Relaxed structures: Fm-3m MgO(100) on F-43m BeTe(100)

4 cells of MgO(100) on 2 of BeTe(100), with [01-1] along [001]; the film is strained by −4.6% and −4.6% in the plane and +2.9% along its normal. The learned potential PET-MAD placed the film on the substrate, for up to three pairs of terminations. DFT then relaxed up to 6 Å on each side of the interface, with the rest of the substrate held and the rest of the film rigid, and the same atoms of each slab alone.

The interface (14 Be, 36 Mg, 36 O and 14 Te atoms), relaxed in r2SCAN+rVV10:
100
Lattice="3.9915 3.9915 0 -3.9915 3.9915 0 0 0 50.4" pbc="T T F"
Te -1.991 3.789 6.516
Te 1.998 4.192 6.519
Be -1.915 5.987 6.761
Be 0.003 0.01 7.981
Be 0.004 3.984 7.984
Te 0.015 1.995 9.44
Te -0.015 5.99 9.43
Be -1.996 1.996 10.837
Be 1.996 1.996 10.837
Te -1.996 3.992 12.248
Te 1.996 3.992 12.248
Be 0 0 13.659
Be 0 3.991 13.659
Te 0 1.996 15.07
Te 0 5.987 15.07
Be -1.996 1.996 16.482
Be 1.996 1.996 16.482
Te -1.996 3.992 17.893
Te 1.996 3.992 17.893
Be 0 0.002 19.296
Be 0 3.993 19.293
Te 0.002 2 20.699
Te 0.002 5.987 20.698
Be -1.993 2 22.101
Be 1.998 1.999 22.101
Te -2.085 3.996 23.519
Te 2.092 3.996 23.518
Be 0.005 4.004 24.598
O 0.007 4.01 26.155
Mg -2.047 4.01 26.489
Mg 2.062 4.01 26.486
O -1.988 2.014 26.713
Mg 0.008 1.981 26.692
O 2.004 2.014 26.713
Mg 0.008 6.039 26.69
O 0.008 0.019 26.759
Mg 0.008 0.019 28.824
Mg -1.988 2.015 28.803
O 0.008 2.042 28.832
Mg 2.004 2.015 28.803
O 0.008 5.979 28.832
O -1.964 4.011 28.859
O 1.981 4.011 28.861
Mg 0.008 4.011 29
O 0.009 0.019 31.012
O -1.987 2.015 31.028
Mg 0.009 2.008 31.031
O 2.004 2.015 31.028
Mg -1.995 4.011 31.02
O 0.009 4.011 31.048
Mg 2.012 4.011 31.02
Mg 0.009 6.014 31.031
Mg 0.009 0.02 33.194
Mg -1.987 2.015 33.194
O 0.009 2.015 33.194
Mg 2.005 2.015 33.194
O -1.987 4.011 33.194
Mg 0.009 4.011 33.194
O 2.005 4.011 33.194
O 0.009 6.007 33.194
O 0.009 0.02 35.348
O -1.987 2.015 35.348
Mg 0.009 2.015 35.348
O 2.005 2.015 35.348
Mg -1.987 4.011 35.348
O 0.009 4.011 35.348
Mg 2.005 4.011 35.348
Mg 0.009 6.007 35.348
Mg 0.009 0.02 37.502
Mg -1.987 2.015 37.502
O 0.009 2.015 37.502
Mg 2.005 2.015 37.502
O -1.987 4.011 37.502
Mg 0.009 4.011 37.502
O 2.005 4.011 37.502
O 0.009 6.007 37.502
O 0.008 0.019 39.638
O -1.988 2.014 39.638
O 2.004 2.014 39.638
O 0.008 4.01 39.638
Mg 0.008 2.014 39.659
Mg -1.987 4.01 39.659
Mg 2.004 4.01 39.659
Mg 0.008 6.006 39.659
Mg 0.008 0.017 41.808
Mg -1.988 2.013 41.808
O 0.007 2.013 41.788
Mg 2.003 2.013 41.808
O -1.988 4.009 41.788
Mg 0.008 4.009 41.808
O 2.003 4.009 41.788
O 0.007 6.005 41.788
O 0.008 0.016 43.964
O -1.988 2.012 43.964
Mg 0.007 2.012 43.956
O 2.003 2.012 43.964
Mg -1.988 4.008 43.956
O 0.008 4.008 43.964
Mg 2.003 4.008 43.956
Mg 0.008 6.003 43.956

The strained slab of Fm-3m MgO(100) alone (36 Mg and 36 O atoms), relaxed in r2SCAN+rVV10:
72
Lattice="3.9915 3.9915 0 -3.9915 3.9915 0 0 0 30.24" pbc="T T F"
O 0.014 0.025 6.45
O -1.982 2.021 6.45
O 2.009 2.021 6.45
O 0.014 4.017 6.45
Mg 0.014 2.021 6.485
Mg -1.982 4.017 6.485
Mg 2.009 4.017 6.485
Mg 0.014 6.012 6.485
Mg 0.014 0.025 8.633
Mg -1.982 2.021 8.633
O 0.014 2.021 8.639
Mg 2.009 2.021 8.633
O -1.982 4.017 8.639
Mg 0.014 4.017 8.633
O 2.01 4.017 8.639
O 0.014 6.012 8.639
O 0.014 0.025 10.802
O -1.982 2.021 10.802
Mg 0.014 2.021 10.802
O 2.01 2.021 10.802
Mg -1.982 4.017 10.802
O 0.014 4.017 10.802
Mg 2.01 4.017 10.802
Mg 0.014 6.013 10.802
Mg 0.014 0.025 12.966
Mg -1.982 2.021 12.966
O 0.014 2.021 12.966
Mg 2.01 2.021 12.966
O -1.982 4.017 12.966
Mg 0.014 4.017 12.966
O 2.01 4.017 12.966
O 0.014 6.013 12.966
O 0.014 0.025 15.12
O -1.982 2.021 15.12
Mg 0.014 2.021 15.12
O 2.01 2.021 15.12
Mg -1.982 4.017 15.12
O 0.014 4.017 15.12
Mg 2.01 4.017 15.12
Mg 0.014 6.013 15.12
Mg 0.014 0.025 17.274
Mg -1.982 2.021 17.274
O 0.014 2.021 17.274
Mg 2.01 2.021 17.274
O -1.982 4.017 17.274
Mg 0.014 4.017 17.274
O 2.01 4.017 17.274
O 0.014 6.013 17.274
O 0.013 0.024 19.41
O -1.983 2.02 19.41
Mg 0.013 2.02 19.432
O 2.009 2.02 19.41
Mg -1.983 4.016 19.432
O 0.013 4.016 19.41
Mg 2.009 4.016 19.432
Mg 0.013 6.011 19.432
Mg 0.012 0.023 21.58
Mg -1.983 2.019 21.58
O 0.012 2.019 21.56
Mg 2.008 2.019 21.58
O -1.983 4.015 21.56
Mg 0.013 4.014 21.58
O 2.008 4.015 21.56
O 0.012 6.01 21.56
O 0.012 0.022 23.736
O -1.983 2.018 23.736
Mg 0.012 2.018 23.729
O 2.008 2.018 23.736
Mg -1.983 4.013 23.729
O 0.012 4.014 23.736
Mg 2.008 4.013 23.729
Mg 0.012 6.009 23.729

The interface (14 Be, 36 Mg, 36 O and 14 Te atoms), relaxed in r2SCAN+rVV10:
100
Lattice="3.9915 3.9915 0 -3.9915 3.9915 0 0 0 53.76" pbc="T T F"
Te -1.99 3.984 6.657
Be -3.439 3.992 8.416
Be -0.546 3.994 8.422
Te 0 1.996 9.668
Te 0.002 5.991 9.67
Be 1.996 2.022 11.092
Be 1.996 5.963 11.093
Te -1.996 3.992 12.495
Te 1.996 3.992 12.495
Be 0 0 13.907
Be 0 3.991 13.907
Te 0 1.996 15.318
Te 0 5.987 15.318
Be -1.996 1.996 16.729
Be 1.996 1.996 16.729
Te -1.996 3.992 18.14
Te 1.996 3.992 18.14
Be 0 0 19.551
Be 0 3.991 19.551
Te 0.005 5.987 20.939
Te 0.01 1.996 20.956
Be 1.982 5.984 22.338
Be -1.963 5.984 22.351
Te -1.985 3.98 23.766
Te 2.006 3.997 23.767
Be 0.013 0.52 25.023
Be 0.012 3.464 25.023
Te 0.121 1.992 26.749
Mg -0.478 1.966 29.941
O 1.523 1.966 29.914
Mg -2.467 3.96 29.932
O -0.472 3.963 29.89
Mg 1.524 3.962 29.932
O 3.519 3.96 29.889
Mg -0.473 5.957 29.938
O 1.52 5.957 29.902
O -0.473 1.966 32.084
Mg 1.524 1.966 32.083
O -2.468 3.961 32.084
Mg -0.472 3.962 32.084
O 1.524 3.962 32.084
Mg 3.52 3.961 32.084
O -0.472 5.957 32.086
Mg 1.523 5.957 32.084
O 1.524 1.966 34.248
O -0.471 3.961 34.248
O 3.52 3.962 34.248
O 1.524 5.957 34.248
Mg -0.471 1.966 34.251
Mg -2.467 3.961 34.251
Mg 1.524 3.961 34.251
Mg -0.471 5.957 34.251
O -0.471 1.966 36.416
Mg 1.524 1.966 36.416
O -2.467 3.961 36.416
Mg -0.471 3.961 36.416
O 1.524 3.961 36.416
Mg 3.52 3.961 36.416
O -0.471 5.957 36.416
Mg 1.524 5.957 36.416
Mg -0.471 1.966 38.569
O 1.524 1.966 38.569
Mg -2.467 3.961 38.569
O -0.471 3.961 38.569
Mg 1.524 3.961 38.569
O 3.52 3.961 38.569
Mg -0.471 5.957 38.569
O 1.524 5.957 38.569
O -0.471 1.966 40.723
Mg 1.524 1.966 40.723
O -2.467 3.961 40.723
Mg -0.471 3.961 40.723
O 1.524 3.961 40.723
Mg 3.52 3.961 40.723
O -0.471 5.957 40.723
Mg 1.524 5.957 40.723
Mg -0.472 1.964 42.881
O 1.524 1.964 42.859
Mg -2.468 3.96 42.881
O -0.472 3.96 42.859
Mg 1.524 3.96 42.881
O 3.519 3.96 42.859
Mg -0.472 5.956 42.881
O 1.523 5.956 42.859
O -0.473 1.963 45.009
Mg 1.523 1.963 45.029
O -2.469 3.959 45.009
Mg -0.473 3.959 45.029
O 1.523 3.959 45.009
Mg 3.519 3.959 45.029
O -0.473 5.955 45.009
Mg 1.523 5.955 45.029
Mg -0.473 1.962 47.178
O 1.523 1.962 47.185
Mg -2.469 3.958 47.178
O -0.473 3.958 47.185
Mg 1.523 3.958 47.178
O 3.519 3.958 47.185
Mg -0.473 5.954 47.178
O 1.523 5.954 47.185
